Relaxed structures: Pnnm NiSb2(010) on Fd-3m Ge(111)

4 cells of NiSb2(010) on 6 of Ge(111), with [001] along [10-1]; the film is strained by +4.0% and +0.5% in the plane and −1.1% along its normal. The learned potential PET-MAD placed the film on the substrate, for up to three pairs of terminations. DFT then relaxed up to 6 Å on each side of the interface, with the rest of the substrate held and the rest of the film rigid, and the same atoms of each slab alone.

The interface (84 Ge, 6 H, 16 Ni and 32 Sb atoms), relaxed in r2SCAN+rVV10:
138
Lattice="4.0008 0 0 0 20.7888 0 0 0 50.4" pbc="T T F"
H 2.011 1.156 7.651
H 0.011 4.621 7.651
H 2.011 8.085 7.651
H 0.011 11.55 7.651
H 2.011 15.015 7.651
H 0.011 18.48 7.651
Ge 2.009 1.157 9.193
Ge 0.009 4.622 9.193
Ge 2.009 8.086 9.193
Ge 0.009 11.551 9.193
Ge 2.009 15.016 9.193
Ge 0.009 18.481 9.193
Ge 0.008 2.312 9.972
Ge 2.008 5.776 9.972
Ge 0.008 9.241 9.972
Ge 2.008 12.706 9.972
Ge 0.008 16.171 9.972
Ge 2.008 19.636 9.972
Ge 0.007 2.311 12.417
Ge 2.008 5.775 12.417
Ge 0.007 9.24 12.417
Ge 2.008 12.705 12.417
Ge 0.007 16.17 12.417
Ge 2.008 19.635 12.417
Ge 0.007 0.001 13.239
Ge 2.007 3.465 13.239
Ge 0.007 6.93 13.239
Ge 2.007 10.395 13.239
Ge 0.007 13.86 13.239
Ge 2.007 17.325 13.239
Ge 0 0 15.688
Ge 2 3.465 15.688
Ge 0 6.93 15.688
Ge 2 10.394 15.688
Ge 0 13.859 15.688
Ge 2 17.324 15.688
Ge 2 1.155 16.505
Ge 0 4.62 16.505
Ge 2 8.085 16.505
Ge 0 11.549 16.505
Ge 2 15.014 16.505
Ge 0 18.479 16.505
Ge 2 1.155 18.955
Ge 0 4.62 18.955
Ge 2 8.085 18.955
Ge 0 11.549 18.955
Ge 2 15.014 18.955
Ge 0 18.479 18.955
Ge 0 2.31 19.772
Ge 2 5.775 19.772
Ge 0 9.239 19.772
Ge 2 12.704 19.772
Ge 0 16.169 19.772
Ge 2 19.634 19.772
Ge 0 2.31 22.222
Ge 2 5.775 22.222
Ge 0 9.239 22.222
Ge 2 12.704 22.222
Ge 0 16.169 22.222
Ge 2 19.634 22.222
Ge 0 0 23.038
Ge 2 3.465 23.038
Ge 0 6.93 23.038
Ge 2 10.394 23.038
Ge 0 13.859 23.038
Ge 2 17.324 23.038
Ge 0.057 0.039 25.541
Ge 2.058 3.462 25.459
Ge 3.963 6.935 25.479
Ge 1.935 10.434 25.541
Ge 3.935 13.856 25.459
Ge 2.03 17.329 25.479
Ge 0.062 4.612 26.237
Ge 1.93 15.006 26.237
Ge 1.946 8.089 26.291
Ge 0.045 18.483 26.291
Ge 2.07 1.213 26.411
Ge 3.922 11.608 26.412
Ge 0.125 4.559 28.661
Ge 1.915 8.103 28.746
Ge 1.861 14.954 28.662
Ge 0.07 18.498 28.745
Ge 2.194 1.354 28.912
Ge 3.792 11.748 28.913
Ge 2.12 5.738 29.436
Ge 3.879 9.355 29.421
Ge 3.866 16.134 29.436
Ge 2.107 19.75 29.42
Ge 0.23 2.442 29.99
Ge 1.755 12.837 29.99
Sb 2.513 4.593 31.836
Sb 3.469 14.988 31.836
Sb 3.139 9.418 31.929
Sb 2.84 19.811 31.929
Ni 0.562 3.075 32.403
Ni 1.418 13.47 32.403
Ni 1.094 8.182 32.866
Ni 0.884 18.577 32.866
Sb 2.662 1.579 33.288
Sb 3.317 11.974 33.288
Sb 3.07 6.813 33.558
Sb 2.908 17.208 33.559
Sb 0.882 4.141 34.796
Sb 1.095 14.535 34.796
Sb 1.097 9.412 35.006
Sb 0.879 19.806 35.006
Ni 2.883 0.448 35.712
Ni 2.942 5.545 35.733
Ni 3.094 10.842 35.712
Ni 3.034 15.94 35.733
Sb 0.892 1.843 36.543
Sb 1.083 12.238 36.543
Sb 0.969 6.966 36.602
Sb 1.007 17.36 36.602
Sb 2.988 4.385 37.967
Sb 2.988 9.582 37.967
Sb 2.988 14.779 37.967
Sb 2.988 19.977 37.967
Ni 0.987 2.961 38.804
Ni 0.987 8.159 38.804
Ni 0.987 13.356 38.804
Ni 0.987 18.553 38.804
Sb 2.987 1.548 39.629
Sb 2.987 6.745 39.629
Sb 2.987 11.942 39.629
Sb 2.987 17.14 39.629
Sb 0.988 3.949 41.216
Sb 0.988 9.146 41.216
Sb 0.988 14.343 41.216
Sb 0.988 19.54 41.216
Ni 2.987 0.291 41.737
Ni 2.987 5.488 41.737
Ni 2.987 10.685 41.737
Ni 2.987 15.882 41.737
Sb 0.985 1.445 42.761
Sb 0.985 6.642 42.761
Sb 0.985 11.839 42.761
Sb 0.985 17.036 42.761

The strained slab of Pnnm NiSb2(010) alone (16 Ni and 32 Sb atoms), relaxed in r2SCAN+rVV10:
48
Lattice="4.0008 0 0 0 20.7888 0 0 0 24" pbc="T T F"
Sb 2.984 4.057 6.538
Sb 2.984 9.254 6.538
Sb 2.984 14.451 6.538
Sb 2.983 19.648 6.538
Ni 0.983 2.929 7.535
Ni 0.983 8.126 7.535
Ni 0.983 13.323 7.535
Ni 0.983 18.52 7.535
Sb 2.984 1.419 8.06
Sb 2.984 6.616 8.06
Sb 2.984 11.813 8.06
Sb 2.984 17.01 8.06
Sb 0.984 4.259 9.628
Sb 0.984 9.457 9.628
Sb 0.984 14.654 9.628
Sb 0.984 19.851 9.628
Ni 2.984 0.457 10.477
Ni 2.984 5.654 10.477
Ni 2.984 10.851 10.477
Ni 2.984 16.048 10.477
Sb 0.984 1.875 11.31
Sb 0.984 7.073 11.31
Sb 0.984 12.27 11.31
Sb 0.984 17.467 11.31
Sb 2.985 4.471 12.701
Sb 2.985 9.668 12.701
Sb 2.985 14.866 12.701
Sb 2.985 20.063 12.701
Ni 0.984 3.048 13.538
Ni 0.984 8.245 13.538
Ni 0.984 13.442 13.538
Ni 0.984 18.639 13.538
Sb 2.984 1.634 14.363
Sb 2.984 6.831 14.363
Sb 2.984 12.028 14.363
Sb 2.984 17.226 14.363
Sb 0.984 4.035 15.949
Sb 0.984 9.232 15.949
Sb 0.984 14.429 15.949
Sb 0.984 19.627 15.949
Ni 2.983 0.377 16.471
Ni 2.983 5.574 16.471
Ni 2.983 10.771 16.471
Ni 2.983 15.969 16.471
Sb 0.981 1.531 17.495
Sb 0.981 6.728 17.495
Sb 0.981 11.925 17.495
Sb 0.981 17.122 17.495
